Relaxed structures: P63/mmc Co(0001) on P63mc CdS(0001)B

12 cells of Co(0001) on 4 of CdS(0001)B, with [01-10] along [11-20]; the film is strained by −2.9% and −2.9% in the plane and +3.1% along its normal. The learned potential PET-MAD placed the film on the substrate, for up to three pairs of terminations. DFT then relaxed up to 6 Å on each side of the interface, with the rest of the substrate held and the rest of the film rigid, and the same atoms of each slab alone.

The interface (Cd28Co72S28), relaxed in r2SCAN+rVV10:
128
Lattice="8.2985 0 0 4.1492 7.1867 0 0 0 48" pbc="T T F"
S 6.231 3.59 6.747
Cd 6.233 1.442 8.245
Cd 4.374 4.672 8.237
Cd 8.091 4.669 8.23
S 10.378 5.995 8.833
Cd 2.078 1.209 9.266
S 4.162 2.407 9.399
S 8.299 2.41 9.405
S 6.234 5.991 9.397
Cd 10.372 5.987 11.505
Cd 4.175 2.408 11.914
Cd 8.274 2.408 11.917
Cd 6.224 5.958 11.911
S 2.075 1.198 12.641
S 6.224 1.198 12.641
S 4.149 4.791 12.641
S 8.299 4.791 12.641
Cd 2.075 1.198 15.182
Cd 6.224 1.198 15.182
Cd 4.149 4.791 15.182
Cd 8.299 4.791 15.182
S 4.149 2.396 16.022
S 8.298 2.396 16.022
S 6.224 5.989 16.022
S 10.373 5.989 16.022
Cd 4.149 2.396 18.562
Cd 8.298 2.396 18.562
Cd 6.224 5.989 18.562
Cd 10.373 5.989 18.562
S 2.075 1.198 19.402
S 6.224 1.198 19.402
S 4.149 4.791 19.402
S 8.299 4.791 19.402
Cd 2.075 1.198 21.943
Cd 6.224 1.198 21.943
Cd 4.149 4.791 21.943
Cd 8.299 4.791 21.943
S 4.149 2.396 22.782
S 8.298 2.396 22.782
S 6.224 5.989 22.782
S 10.373 5.989 22.782
Cd 10.376 5.968 25.249
Cd 4.169 2.413 25.331
Cd 8.261 2.372 25.332
Cd 6.256 5.944 25.331
S 2.08 1.184 26.052
S 4.139 4.817 26.145
S 6.202 1.139 26.154
S 8.351 4.77 26.16
Cd 2.081 1.17 28.539
Cd 6.042 0.538 28.616
Cd 8.951 4.9 28.623
Cd 3.716 5.213 28.612
S 8.143 2.357 29.148
S 6.315 5.828 29.147
S 4.24 2.498 29.156
Co 0.696 1.195 30.988
Co 4.859 1.16 30.981
Co 2.807 2.358 30.988
Co 6.917 2.353 31.037
Co 4.848 3.577 31.037
Co 9.001 3.568 30.984
Co 6.946 4.76 31.03
Co 11.026 4.769 31.011
Co 4.846 5.956 30.978
Co 9.033 5.998 31.03
Co 6.905 7.135 30.988
Co 11.098 7.113 31.031
Co 3.468 1.165 32.968
Co 7.623 1.16 32.979
Co 1.401 2.362 32.968
Co 5.539 2.367 32.994
Co 3.461 3.566 32.974
Co 7.622 3.557 32.991
Co 5.552 4.764 32.99
Co 9.682 4.755 32.999
Co 3.482 5.947 32.998
Co 7.626 5.966 32.976
Co 5.544 7.158 32.968
Co 9.7 7.169 33.003
Co 0.704 1.17 35.062
Co 4.849 1.172 35.077
Co 2.78 2.369 35.06
Co 6.927 2.365 35.07
Co 4.85 3.569 35.067
Co 9.004 3.563 35.074
Co 2.778 4.764 35.077
Co 6.932 4.765 35.069
Co 4.855 5.964 35.075
Co 9.001 5.961 35.078
Co 6.927 7.159 35.061
Co 11.08 7.159 35.078
Co 3.471 1.169 37.067
Co 7.621 1.169 37.067
Co 1.397 2.366 37.067
Co 5.546 2.366 37.067
Co 3.471 3.564 37.067
Co 7.621 3.564 37.067
Co 5.546 4.762 37.067
Co 9.695 4.762 37.067
Co 3.471 5.96 37.067
Co 7.621 5.96 37.067
Co 5.546 7.157 37.067
Co 9.695 7.157 37.067
Co 0.705 1.169 39.132
Co 4.855 1.169 39.132
Co 2.78 2.366 39.132
Co 6.929 2.366 39.132
Co 4.854 3.564 39.132
Co 9.004 3.564 39.132
Co 2.78 4.762 39.132
Co 6.929 4.762 39.132
Co 4.854 5.96 39.132
Co 9.004 5.96 39.132
Co 6.929 7.157 39.132
Co 11.078 7.157 39.132
Co 3.471 1.169 41.196
Co 7.621 1.169 41.196
Co 1.397 2.366 41.196
Co 5.546 2.366 41.196
Co 3.471 3.564 41.196
Co 7.621 3.564 41.196
Co 5.546 4.762 41.196
Co 9.695 4.762 41.196
Co 3.471 5.96 41.196
Co 7.621 5.96 41.196
Co 5.546 7.157 41.196
Co 9.695 7.157 41.196

The strained slab of P63/mmc Co(0001) alone (Co72), relaxed in r2SCAN+rVV10:
72
Lattice="8.2985 0 0 4.1492 7.1867 0 0 0 24" pbc="T T F"
Co 0.7 1.177 6.966
Co 4.849 1.177 6.966
Co 2.775 2.375 6.966
Co 6.924 2.375 6.966
Co 4.849 3.572 6.966
Co 8.998 3.572 6.966
Co 2.775 4.77 6.966
Co 6.924 4.77 6.966
Co 4.849 5.968 6.966
Co 8.998 5.968 6.966
Co 6.924 7.166 6.966
Co 11.073 7.166 6.966
Co 3.468 1.173 8.93
Co 7.617 1.173 8.93
Co 1.393 2.371 8.93
Co 5.543 2.371 8.93
Co 3.468 3.569 8.93
Co 7.617 3.569 8.93
Co 5.543 4.766 8.93
Co 9.692 4.766 8.93
Co 3.468 5.964 8.93
Co 7.617 5.964 8.93
Co 5.543 7.162 8.93
Co 9.692 7.162 8.93
Co 0.704 1.17 11.024
Co 4.853 1.17 11.024
Co 2.779 2.368 11.024
Co 6.928 2.368 11.024
Co 4.853 3.565 11.024
Co 9.002 3.565 11.024
Co 2.779 4.763 11.024
Co 6.928 4.763 11.024
Co 4.853 5.961 11.024
Co 9.002 5.961 11.024
Co 6.928 7.159 11.024
Co 11.077 7.159 11.024
Co 3.472 1.167 13.032
Co 7.621 1.167 13.032
Co 1.397 2.364 13.032
Co 5.546 2.364 13.032
Co 3.472 3.562 13.032
Co 7.621 3.562 13.032
Co 5.546 4.76 13.032
Co 9.696 4.76 13.032
Co 3.472 5.958 13.032
Co 7.621 5.958 13.032
Co 5.546 7.156 13.032
Co 9.696 7.156 13.032
Co 0.706 1.167 15.097
Co 4.855 1.167 15.097
Co 2.78 2.364 15.097
Co 6.93 2.364 15.097
Co 4.855 3.562 15.097
Co 9.004 3.562 15.097
Co 2.78 4.76 15.097
Co 6.93 4.76 15.097
Co 4.855 5.958 15.097
Co 9.004 5.958 15.097
Co 6.93 7.156 15.097
Co 11.079 7.156 15.097
Co 3.472 1.167 17.161
Co 7.621 1.167 17.161
Co 1.397 2.364 17.161
Co 5.546 2.364 17.161
Co 3.472 3.562 17.161
Co 7.621 3.562 17.161
Co 5.546 4.76 17.161
Co 9.696 4.76 17.161
Co 3.472 5.958 17.161
Co 7.621 5.958 17.161
Co 5.546 7.156 17.161
Co 9.696 7.156 17.161
